Relaxed surfaces of Fe3CuN (Pm-3m)

Miller indices refer to the conventional cell with roughly a = 3.8 Å. A slab's termination, or an adsorbate's site, needn't be the most stable one. Unless it was free, the lattice is the bulk crystal's, which may come from another functional.

A (100) slab (2 Cu, 6 Fe and 2 N atoms, net moment 15.2 μB), relaxed in RPBE with the first 5 atoms held:
10
Lattice="3.8235 0 0 0 3.8235 0 0 0 19.8752" pbc="T T F"
Fe 1.912 1.912 5.816
Cu 0 0 5.922
Fe 1.912 0 7.732
Fe 0 1.912 7.732
N 1.912 1.912 7.732
Cu 0 0 9.602
Fe 1.912 1.912 9.647
Fe 1.912 0 11.392
Fe 0 1.912 11.392
N 1.912 1.912 11.659

A (100) slab (2 Cu, 6 Fe and 2 N atoms, net moment 15.2 μB), relaxed in RPBE with the first 5 atoms held:
10
Lattice="3.8235 0 0 0 3.8235 0 0 0 19.8752" pbc="T T F"
N 1.912 1.912 5.712
Fe 1.912 0 5.965
Fe 0 1.912 5.965
Cu 0 0 7.732
Fe 1.912 1.912 7.732
N 1.912 1.912 9.605
Fe 1.912 0 9.698
Fe 0 1.912 9.698
Cu 0 0 11.486
Fe 1.912 1.912 11.557

A (100) slab with H added as an adsorbate (4 Cu, 12 Fe, 1 H and 4 N atoms, net moment 30.2 μB), relaxed in RPBE with the first 10 atoms held:
21
Lattice="3.8235 3.8235 0 -3.8235 3.8235 0 0 0 19.8752" pbc="T T F"
N -1.912 1.912 5.712
N 1.912 1.912 5.712
Fe 0 1.912 5.965
Fe -1.912 3.823 5.965
Fe 1.912 3.823 5.965
Fe 0 5.735 5.965
Cu 0 0 7.732
Fe -1.912 1.912 7.732
Fe 1.912 1.912 7.732
Cu 0 3.823 7.732
Fe 1.905 3.823 9.471
N -1.891 1.917 9.658
Fe 0.021 1.892 9.716
Fe -1.914 3.823 9.655
N -1.891 5.73 9.658
Fe 0.021 5.755 9.716
Fe 1.989 2.433 11.507
Cu -0.216 3.823 11.493
Fe 1.989 5.214 11.507
Cu -3.497 3.823 11.588
H 2.521 3.823 12.522

A (100) slab with H added as an adsorbate (4 Cu, 12 Fe, 1 H and 4 N atoms, net moment 29.5 μB), relaxed in RPBE with the first 10 atoms held:
21
Lattice="3.8235 3.8235 0 -3.8235 3.8235 0 0 0 19.8752" pbc="T T F"
Fe -1.912 1.912 5.816
Fe 1.912 1.912 5.816
Cu 0 0 5.922
Cu 0 3.823 5.922
N -1.912 1.912 7.732
Fe 0 1.912 7.732
N 1.912 1.912 7.732
Fe -1.912 3.823 7.732
Fe 1.912 3.823 7.732
Fe 0 5.735 7.732
Cu 0 0 9.542
Fe -1.912 1.912 9.651
Fe 1.912 1.912 9.651
Cu 0 3.823 9.67
Fe 0 1.835 11.455
Fe -1.988 3.823 11.455
Fe 1.988 3.823 11.455
Fe 0 5.812 11.455
N -1.912 1.912 11.64
N 1.912 1.912 11.64
H 0 0 11.884

A (100) slab with N added as an adsorbate (4 Cu, 12 Fe and 5 N atoms, net moment 29.7 μB), relaxed in RPBE with the first 10 atoms held:
21
Lattice="3.8235 3.8235 0 -3.8235 3.8235 0 0 0 19.8752" pbc="T T F"
N -1.912 1.912 5.712
N 1.912 1.912 5.712
Fe 0 1.912 5.965
Fe -1.912 3.823 5.965
Fe 1.912 3.823 5.965
Fe 0 5.735 5.965
Cu 0 0 7.732
Fe -1.912 1.912 7.732
Fe 1.912 1.912 7.732
Cu 0 3.823 7.732
Fe 0 1.912 9.515
N -1.885 5.735 9.635
N 1.885 5.735 9.635
Fe -1.912 3.823 9.717
Fe 1.912 3.823 9.717
Fe 0 5.735 9.762
Fe -1.588 1.912 11.496
Fe 1.588 1.912 11.496
Cu 0 3.944 11.573
Cu 0 7.526 11.573
N 0 1.912 12.349

A (100) slab with N added as an adsorbate (4 Cu, 12 Fe and 5 N atoms, net moment 29.7 μB), relaxed in RPBE with the first 10 atoms held:
21
Lattice="3.8235 3.8235 0 -3.8235 3.8235 0 0 0 19.8752" pbc="T T F"
N -1.912 1.912 5.712
N 1.912 1.912 5.712
Fe 0 1.912 5.965
Fe -1.912 3.823 5.965
Fe 1.912 3.823 5.965
Fe 0 5.735 5.965
Cu 0 0 7.732
Fe -1.912 1.912 7.732
Fe 1.912 1.912 7.732
Cu 0 3.823 7.732
Fe 0 1.909 9.55
N -1.878 5.735 9.638
N 1.878 5.735 9.638
Fe -1.908 3.824 9.682
Fe 1.908 3.824 9.682
Fe 0 5.739 9.795
Fe -1.68 1.917 11.502
Fe 1.68 1.917 11.502
Cu 0 3.915 11.562
Cu 0 7.567 11.559
N 0 1.919 12.212

A (100) slab (4 Cu, 12 Fe and 4 N atoms, net moment 30.4 μB), relaxed in RPBE with the first 10 atoms held:
20
Lattice="3.8235 3.8235 0 -3.8235 3.8235 0 0 0 19.8752" pbc="T T F"
N -1.912 1.912 5.712
N 1.912 1.912 5.712
Fe 0 1.912 5.965
Fe -1.912 3.823 5.965
Fe 1.912 3.823 5.965
Fe 0 5.735 5.965
Cu 0 0 7.732
Fe -1.912 1.912 7.732
Fe 1.912 1.912 7.732
Cu 0 3.823 7.732
N -1.909 5.733 9.61
Fe 0 5.735 9.642
N 1.909 5.733 9.61
Fe 0 1.913 9.669
Fe -1.913 3.822 9.71
Fe 1.913 3.822 9.71
Fe -1.62 1.921 11.549
Fe 1.62 1.921 11.549
Cu 0 3.969 11.491
Cu 0 7.507 11.49
